Relaxed structures: amorphous Si50Al36Ti14 oxide

A learned potential made each cell by melting and quenching, and DFT then relaxed it at 0 K.

A cell of the glass, with its volume free (Al12O62Si17Ti5), relaxed in r2SCAN+rVV10:
96
Lattice="10.7887 0 0 0 10.7887 0 0 0 10.7887" pbc="T T T"
Al 0.633 0.505 0.028
O 10.688 2.1 0.036
O 7.746 1.414 0.091
Al 3.546 0.167 0.163
Ti 9.798 3.633 0.182
O 4.127 4.615 0.16
O 6.558 5.519 0.219
Al 3.887 8.023 0.393
O 0.261 4.934 0.628
O 4.608 1.572 0.839
Ti 2.162 4.96 0.83
O 9.856 10.496 0.851
O 4.654 9.456 1.112
Si 8.487 0.533 1.228
O 8.336 3.825 1.187
O 8.739 7.783 1.25
O 2.028 0.179 1.294
Al 4.342 3.241 1.296
O 3.162 6.77 1.428
O 7.366 10.158 1.421
O 2.599 3.395 1.478
Si 7.028 4.684 1.574
Si 6.037 9.541 2.033
O 5.808 3.755 2.07
O 6.362 8.018 2.419
O 8.908 1.391 2.537
O 7.54 5.772 2.648
Si 7.873 7.356 2.59
Si 1.823 0.468 2.913
Si 2.509 6.862 2.94
O 1.445 8.023 2.94
O 1.221 1.954 3.021
O 1.747 5.4 2.971
O 5.727 10.563 3.211
O 10.291 3.862 3.492
Ti 10.281 2.038 3.554
O 0.651 10.406 3.598
O 3.217 0.243 3.699
O 3.664 7.047 4.043
O 8.534 7.807 3.976
Si 0.615 4.874 4.14
Al 0.887 8.87 4.312
Si 4.64 10.678 4.369
O 10.697 6.213 4.634
O 10.122 1.398 5.235
O 4.661 9.275 5.165
O 5.175 1.102 5.268
O 1.419 4.139 5.315
Al 9.513 7.281 5.305
Si 3.764 7.937 5.419
O 2.248 8.599 5.563
O 10.61 8.639 5.716
O 7.672 1.988 5.843
Si 6.186 1.668 6.352
Si 9.195 1.884 6.454
O 4.271 7.012 6.601
O 9.877 3.339 6.817
O 8.873 6.439 6.774
Al 0.897 3.783 6.919
Al 1.116 9.022 6.904
O 5.483 2.944 7.012
O 8.326 8.951 7.104
O 1.346 10.663 7.354
O 6.395 0.397 7.532
O 3.772 0.719 7.622
O 9.123 0.932 7.734
O 1.728 2.505 7.712
Al 9.226 4.802 7.652
O 7.584 4.266 7.752
O 0.307 5.265 7.754
Si 8.291 7.545 7.903
Si 2.21 1.025 8.073
Al 5.132 7.333 8.087
O 4.811 9.05 8.081
Al 8.111 10.377 8.061
Si 6.148 3.826 8.206
Si 4.946 10.59 8.217
O 6.826 7.161 8.334
O 1.415 7.972 8.256
O 5.22 5.154 8.564
O 9.408 7.375 9.115
O 9.535 4.606 9.452
O 6.008 2.961 9.556
Ti 0.285 5.902 9.562
O 2.251 0.84 9.742
Si 1.337 8.618 9.724
O 8.199 9.637 9.655
O 5.102 0.182 9.79
O 2.01 5.479 9.811
O 0.296 9.855 9.766
O 4.66 7.065 9.936
Si 5.192 5.515 10.164
O 2.779 9.078 10.34
Al 6.056 1.542 10.517
Ti 9.418 8.741 10.621
O 0.533 7.561 10.673

A cell of the glass, with its volume free (Al12O62Si17Ti5), relaxed in r2SCAN+rVV10:
96
Lattice="10.8845 0 0 0 10.8845 0 0 0 10.8845" pbc="T T T"
O 10.732 0.678 0.267
O 8.278 2.845 0.411
Si 7.609 4.332 0.378
Si 3.92 7.422 0.401
Al 0.878 7.492 0.401
O 8.79 8.43 0.438
Si 1.539 3.653 0.679
O 2.386 0.008 0.949
O 2.466 7.375 1.019
O 7.845 0.074 1.15
O 5.197 10.774 1.153
O 1.326 5.057 1.39
O 5.063 7.574 1.563
O 10.548 6.996 1.687
O 1.879 2.547 1.83
O 7.087 4.74 1.854
Si 9.204 7.944 1.903
Si 6.606 10.832 2.113
Al 3.606 10.851 2.106
Al 0.359 5.637 2.712
O 8.065 7.069 2.684
O 9.685 9.229 2.744
O 6.422 1.244 3.04
O 6.525 9.475 3.025
O 10.121 4.362 3.099
Si 7.214 5.746 3.114
O 3.813 9.429 3.079
O 3.853 1.448 3.212
Si 2.688 2.772 3.213
O 3.484 4.149 3.154
Ti 5.148 8.295 3.226
O 5.704 6.089 3.691
O 0.55 0.012 4.049
O 0.922 6.457 4.124
Si 10.212 9.857 4.13
Si 5.33 1.645 4.165
Al 4.681 4.689 4.287
O 8.635 2.457 4.44
Si 9.213 4.001 4.366
O 7.925 4.996 4.354
O 1.822 2.514 4.52
O 5.453 3.149 4.631
O 8.929 10.686 4.736
O 10.593 8.623 5.098
O 5.371 0.556 5.346
Al 1.044 1.167 5.26
Si 0.889 7.532 5.304
O 4.972 8.444 5.279
O 2.336 8.337 5.361
Si 8.971 1.238 5.452
O 3.878 5.202 5.731
O 10.011 4.233 5.761
O 10.416 1.618 6.118
Al 5.593 9.937 6.134
Si 3.639 8.36 6.26
O 2.024 0.513 6.547
O 7.999 1.116 6.759
O 0.748 6.979 6.789
O 6.835 9.278 7.122
O 3.993 9.746 7.107
Si 3.735 5.587 7.238
Ti 10.337 3.43 7.347
O 3.769 7.198 7.384
O 1.035 2.931 7.839
Ti 2.913 0.309 8.005
O 2.335 5.136 8.02
O 3.6 2.257 8.075
O 4.764 4.762 8.23
Al 0.818 6.072 8.186
Si 8.096 1.365 8.346
O 10.209 5.077 8.278
Ti 7.175 8.213 8.528
O 9.258 2.513 8.642
O 8.834 7.652 8.649
O 6.712 2.04 8.749
Al 2.445 3.45 8.673
Al 5.07 1.948 8.917
O 6.31 6.676 8.934
O 1.708 0.091 9.303
O 4.584 0.361 9.325
O 8.674 0.28 9.41
Al 9.513 6.256 9.492
Si 5.435 5.48 9.553
O 0.379 6.671 9.794
O 6.747 9.418 9.946
O 6.256 4.293 10.3
O 4.065 8.671 10.273
O 2.631 3.532 10.373
Al 5.128 9.989 10.393
Ti 9.758 2.078 10.55
O 4.256 6.041 10.479
O 8.6 5.437 10.671
Al 8.291 9.973 10.695
O 0.114 3.303 10.786
Si 1.162 10.61 10.84
O 0.598 9.135 10.874

A cell of the glass, with its volume free (Al14O67Si18Ti5), relaxed in r2SCAN+rVV10:
104
Lattice="11.1324 0 0 0 11.1324 0 0 0 11.1324" pbc="T T T"
Si 8.484 1.878 0.006
O 6.705 5.548 0.218
O 9.629 3.116 0.304
O 4.801 3.788 0.268
O 0.871 1.623 0.418
Al 8.61 4.711 0.408
Si 6.489 7.17 0.437
O 7.5 10.011 0.403
Al 0.263 3.297 0.552
O 2.398 9.29 0.561
O 9.512 0.622 0.659
Si 1.143 6.341 0.741
O 2.742 6.254 0.684
Al 9.209 9.857 0.765
O 0.452 4.954 0.923
O 4.993 7.543 0.936
O 5.039 10.702 0.867
O 7.15 1.444 0.984
O 11.128 10.007 1.113
Si 6.552 10.998 1.2
O 7.467 7.443 1.699
O 0.724 7.576 1.727
Ti 0.073 0.619 1.777
Si 3.848 6.767 1.76
Si 4.497 3.853 1.896
O 3.031 3.241 2.104
O 8.737 5.206 2.077
O 4.467 5.43 2.416
O 1.847 11.024 2.37
O 0.287 2.852 2.485
Ti 1.717 8.966 2.497
O 9.051 9.556 2.464
O 5.668 3.104 2.672
O 3.123 7.874 2.745
O 6.702 0.096 2.84
Al 6.932 1.982 2.893
Si 8.095 6.445 2.855
O 8.528 2.662 3.096
O 10.42 0.724 3.414
Al 1.891 3.122 3.372
O 4.196 0.417 3.68
Si 2.631 0.3 3.792
Ti 10.076 2.483 3.824
O 9.139 7.308 3.769
Si 9.598 8.858 3.751
O 6.94 5.965 3.912
O 0.133 8.928 3.863
Al 5.714 0.026 4.295
O 1.951 1.646 4.311
O 1.723 4.429 4.467
O 2.321 9.965 4.489
O 6.58 1.55 4.776
O 4.889 7.514 4.982
O 9.194 9.729 5.107
Si 6.108 6.384 5.224
O 10.429 4.087 5.346
Al 0.826 9.654 5.31
O 5.895 10.006 5.524
O 9.445 1.816 5.565
Si 0.848 4.649 5.78
Si 5.657 8.53 6.025
Ti 9.567 0.036 6.138
O 0.277 0.053 6.11
O 5.562 5.183 6.1
O 6.941 7.512 6.173
Si 6.754 2 6.323
O 0.856 6.141 6.315
Al 9.361 3.314 6.54
O 7.598 3.438 6.623
O 0.632 8.961 6.855
O 7.642 0.824 7.031
O 1.309 3.651 7.033
O 5.407 2.425 7.056
Al 5.898 4.09 7.354
Al 0.824 7.364 7.525
O 4.947 8.576 7.548
O 2.783 10.287 7.561
Al 1.041 10.647 7.761
O 9.51 10.735 7.945
O 10.111 3.109 8.069
Si 3.394 8.966 8.209
Si 0.562 2.914 8.259
O 2.426 7.697 8.298
O 1.021 1.296 8.398
O 10.423 7.177 8.375
Si 8.064 0.152 8.499
O 6.942 10.214 8.752
O 5.806 4.512 9.005
Al 5.906 8.953 9.167
O 0.822 10.035 9.448
O 8.251 1.261 9.637
O 4.205 9.306 9.654
O 1.091 3.282 9.791
Si 10.097 7.118 9.921
Al 1.77 1.554 10.043
O 6.679 7.771 10.107
O 3.17 0.7 10.29
Si 6.08 4.241 10.543
O 9.27 5.889 10.453
O 0.616 7.043 10.458
O 9.814 8.575 10.682
O 7.487 3.414 10.78
Ti 0.746 9.036 10.844
Al 3.678 10.391 11.014

A cell of the glass, with its volume free (Al12O64Si18Ti5), relaxed in r2SCAN+rVV10:
99
Lattice="10.6183 0 0 0 10.6183 0 0 0 10.6183" pbc="T T T"
Al 4.483 9.774 0.275
O 4.484 3.981 0.383
O 6.321 5.89 0.503
O 7.789 10.248 0.494
Al 2.872 5.063 0.71
Al 7.953 6.38 0.932
O 3.832 6.518 0.902
O 1.2 5.939 1.129
Si 10.609 0.918 1.24
Ti 0.367 7.622 1.186
Al 5.951 4.197 1.311
O 10.348 9.958 1.461
O 8.744 7.877 1.564
O 1.416 1.4 1.725
O 7.356 3.165 1.722
O 2.152 3.895 1.863
O 4.692 9.654 2.033
Ti 8.568 9.771 1.971
O 9.313 1.37 2.137
O 1.608 8.448 2.128
Si 2.201 2.468 2.638
Si 8.653 2.796 2.595
O 7.766 5.793 2.594
O 9.807 3.897 2.705
Ti 0.767 5.059 2.852
O 3.679 2.04 3.017
O 5.372 4.41 2.982
O 10.372 6.56 2.984
O 6.158 7.612 3.243
O 7.368 10.42 3.204
Si 4.991 8.692 3.273
Al 8.741 7.078 3.4
Si 2.181 8.892 3.551
O 3.538 7.928 3.704
O 2.562 10.402 3.776
O 1.238 2.807 3.928
Al 6.423 5.887 3.909
O 9.28 8.697 4.012
Al 4.046 0.706 4.087
O 2.017 5.566 4.084
O 5.819 1.702 4.203
O 8.281 2.099 4.202
Si 5.521 3.395 4.278
Si 7.204 0.796 4.427
O 5.047 9.807 4.534
O 6.918 4.138 4.791
O 1.227 8.417 4.784
O 7.892 6.458 4.948
O 4.959 6.035 4.971
Ti 3.295 6.43 5.162
O 4.356 3.455 5.318
Si 10.312 8.564 5.27
Si 0.755 2.704 5.48
Al 8.275 3.32 5.605
O 9.995 3.507 5.717
O 7.425 0.137 5.873
O 3.738 0.845 5.939
O 0.8 1.141 5.926
O 9.973 7.218 6.115
Al 4.274 9.732 6.193
O 3.703 8.068 6.344
O 1.947 3.336 6.364
Si 8.409 6.915 6.425
O 10.05 9.722 6.357
Al 3.564 2.536 6.528
O 7.56 8.216 6.81
O 2.854 5.775 6.928
O 7.509 2.751 7.033
Si 7.054 9.723 7.129
Si 0.23 0.24 7.157
O 5.486 9.775 7.37
O 8.386 5.781 7.602
Al 3.649 7.07 7.845
O 9.814 1.244 7.912
O 3.803 3.244 8.069
Ti 1.873 4.448 8.072
O 1.252 10.209 8.236
O 0.299 5.433 8.321
Si 7.441 3.02 8.597
O 7.682 10.112 8.555
O 1.027 2.948 8.793
Si 9.41 5.332 8.811
O 2.688 8.022 8.816
O 9.083 3.616 8.95
Si 10.24 2.3 9.047
O 4.8 6.188 8.961
O 6.351 4.027 9.097
Al 4.589 4.265 9.227
Si 1.842 9.201 9.438
O 7.586 1.783 9.594
O 2.705 4.927 9.569
Si 7.024 0.28 9.823
O 5.473 0.374 10.132
O 9.029 5.942 10.247
O 0.6 8.39 10.189
O 10.247 1.526 10.432
O 5.406 8.342 10.377
O 2.799 10.007 10.44
Si 5.038 6.813 10.509

A cell of the glass, with its volume free (Al14O67Si18Ti5), relaxed in r2SCAN+rVV10:
104
Lattice="11.0331 0 0 0 11.0331 0 0 0 11.0331" pbc="T T T"
O 2.65 3.351 0.045
O 10.563 4.403 0.044
Al 1.715 7.255 0.122
O 4.433 10.24 0.121
O 8.571 2.725 0.379
Al 6.659 7.22 0.374
O 3.44 6.234 0.524
Ti 5.601 0.502 0.68
O 9.371 9.028 0.933
Si 9.511 3.793 1.114
O 5.97 5.642 1.1
O 4.567 1.692 1.521
O 8.462 4.935 1.595
Si 4.375 5.871 1.785
O 1.405 7.209 1.816
Al 10.325 10.217 1.753
O 9.964 0.853 1.877
O 7.18 7.892 1.929
O 6.803 0.03 1.996
O 0.987 10.032 2.03
O 4.066 4.399 2.304
Si 7.009 4.84 2.254
O 10.298 3.269 2.458
O 6.532 3.329 2.564
O 9.985 6.939 2.688
Al 8.818 8.207 2.668
O 4.542 7.109 2.787
Si 10.701 1.777 2.939
Ti 4.819 2.827 2.954
O 1.248 1.396 3.103
Si 0.487 6.842 3.07
O 9.644 9.678 3.3
Si 1.63 10.822 3.261
O 3.159 10.502 3.425
O 6.795 5.735 3.549
O 0.834 5.336 3.6
Ti 6.175 7.506 3.601
Si 6.577 10.977 3.582
O 5.794 9.515 3.854
O 5.33 0.896 4.1
O 8.041 7.991 4.315
O 10.142 1.273 4.522
O 0.769 7.772 4.483
Al 4.417 10.434 4.517
O 7.742 0.143 4.631
O 4.241 3.288 4.621
Al 9.355 10.63 4.698
O 1.028 10.38 4.785
Si 0.899 4.79 5.108
O 0.38 3.262 5.277
O 5.938 7.219 5.433
O 2.419 5.029 5.603
Ti 0.625 8.954 5.789
Si 10.324 2.255 5.94
Si 3.724 4.105 5.901
Al 7.671 7.538 5.92
O 10.854 5.59 6.01
O 4.306 9.474 6.045
O 9.841 9.62 6.105
O 8.795 2.75 6.175
O 4.936 4.884 6.621
Al 5.27 8.127 6.779
O 3.321 0.547 6.982
O 3.173 3.029 6.963
O 8.78 6.746 7.087
O 10.874 1.47 7.223
O 5.625 1.842 7.283
Ti 7.514 1.89 7.257
Si 10.353 6.33 7.315
O 6.932 8.467 7.295
O 2.025 9.253 7.325
Si 3.429 10.041 7.336
O 8.177 0.266 7.47
O 0.235 7.672 7.484
Si 4.056 1.874 7.633
O 4.256 7.13 7.736
Al 9.324 10.021 7.832
Si 5.007 5.706 8.045
O 6.537 6.035 8.414
O 10.987 10.165 8.539
O 10.411 5.408 8.642
Al 7.67 7.356 8.594
O 4.363 9.683 8.601
O 7.893 2.668 8.827
Al 0.994 8.72 8.814
Al 11.016 0.875 8.9
O 8.87 8.732 8.913
O 1.092 3.388 9.075
O 3.634 1.912 9.192
O 4.257 4.865 9.181
Si 0.352 4.687 9.719
O 9.525 0.878 9.812
Si 2.213 2.369 9.889
O 1.33 1.042 9.985
O 1.568 5.723 10.105
O 2.623 8.461 10.075
Si 4.212 9.016 10.117
Si 8.234 1.77 10.155
O 0.214 7.931 10.257
Al 3.143 4.887 10.448
O 8.081 7.045 10.392
O 6.848 0.967 10.479
O 5.397 7.963 10.451
Al 9.5 8.177 10.479

A cell of the glass, with its volume free (Al12O64Si18Ti5), relaxed in r2SCAN+rVV10:
99
Lattice="10.9128 0 0 0 10.9128 0 0 0 10.9128" pbc="T T T"
O 8.422 6.265 0.03
Al 7.154 1.656 1.302
O 4.999 5.179 1.338
O 2.777 10.869 1.34
Si 10.298 2.372 1.44
O 1.722 7.071 1.392
O 8.786 1.997 1.6
Si 8.17 6.514 1.62
O 6.897 10.824 1.562
O 0.273 1.02 1.674
O 7.25 7.821 1.883
O 6.1 2.816 2.006
Si 6.054 4.375 2.248
O 7.461 5.13 2.173
Si 1.489 0.181 2.257
O 9.55 6.561 2.417
Al 7.536 9.447 2.415
O 10.615 3.474 2.607
O 0.801 9.617 2.597
Al 1.54 7.905 2.886
O 9.088 9.606 3.228
O 1.946 0.844 3.625
O 3.376 3.009 3.709
O 5.582 4.657 3.84
O 2.911 8.281 3.789
Si 10.542 9.454 3.829
O 6.53 9.634 3.946
O 4.53 0.618 3.953
O 0.05 7.859 4.065
Si 10.164 3.475 4.164
Al 9.565 6.659 4.155
Si 3.228 1.509 4.313
O 8.63 2.88 4.417
O 3.233 5.59 4.527
O 7.809 6.866 4.516
Si 4.039 4.225 4.552
O 10.225 5.047 4.721
Si 5.693 10.805 4.778
Al 3.62 7.246 4.921
Al 6.483 5.775 4.997
O 5.384 7.207 5.021
O 0.066 10.381 5.037
O 6.748 1.065 5.147
O 0.195 2.543 5.057
Al 6.754 8.29 5.094
Si 7.994 1.957 5.598
Al 0.019 1.009 5.82
O 2.869 1.385 5.882
O 4.51 3.604 5.92
O 5.129 9.876 5.973
O 9.13 0.87 6.185
O 9.75 6.98 6.375
Al 10.69 5.471 6.46
O 7.7 8.701 6.461
O 6.617 5.251 6.592
O 3.069 7.835 6.598
O 1.432 5.753 6.663
O 7.655 2.864 6.878
Al 4.025 9.303 7.208
Al 5.222 4.469 7.263
Si 8.739 7.842 7.325
O 0.824 1.083 7.435
Si 2.498 1.2 7.439
O 9.96 4.224 7.357
Si 2.604 6.432 7.521
O 3.953 5.612 7.676
Ti 8.826 0.122 7.995
Si 8.72 3.441 7.977
O 3.242 10.747 7.95
O 9.502 9.085 8.14
O 2.803 2.526 8.335
O 9.335 2.008 8.523
O 5.36 3.246 8.499
O 8.123 6.904 8.484
O 4.821 8.441 8.485
O 7.235 10.795 8.453
O 1.944 6.793 8.969
O 8.108 4.304 9.176
Si 4.055 2.958 9.347
Ti 0.076 1.558 9.484
O 9.988 0.03 9.638
Si 7.682 5.806 9.589
O 6.085 5.718 9.836
Al 9.659 9.213 9.934
O 1.598 0.73 9.979
Si 4.298 8.491 9.976
O 3.731 4.343 10.189
O 2.747 9.068 10.167
O 4.142 1.657 10.342
Ti 3.199 0.123 10.513
O 6.977 1.399 10.49
Ti 6.781 10.573 10.457
Ti 1.606 7.582 10.591
O 0.017 8.309 10.574
O 5.003 9.83 10.63
Si 4.727 5.527 10.697
O 4.126 7.056 10.715
O 8.105 9.349 10.653
O 10.736 2.768 10.817
